Relaxed structures from a DFT study of gaseous Hf(NH2); name: amidohafnium

They can include metastable forms and fragments. An ion may have rearranged or come apart. Learned potentials proposed many of the starting structures.

The neutral form of Hf(NH2) (2 H, 1 Hf and 1 N atoms, doublet), relaxed in ωB97X-D3(BJ):
4
pbc="F F F"
Hf -0.695 -0.203 -1.635
N 0.08 0.023 0.19
H -0.073 0.824 0.792
H 0.687 -0.644 0.652

The cation of Hf(NH2) (2 H, 1 Hf and 1 N atoms, charge +1, singlet), relaxed in ωB97X-D3(BJ):
4
pbc="F F F"
Hf -0.667 -0.21 -1.583
N 0.071 0.023 0.17
H -0.079 0.832 0.769
H 0.676 -0.645 0.644
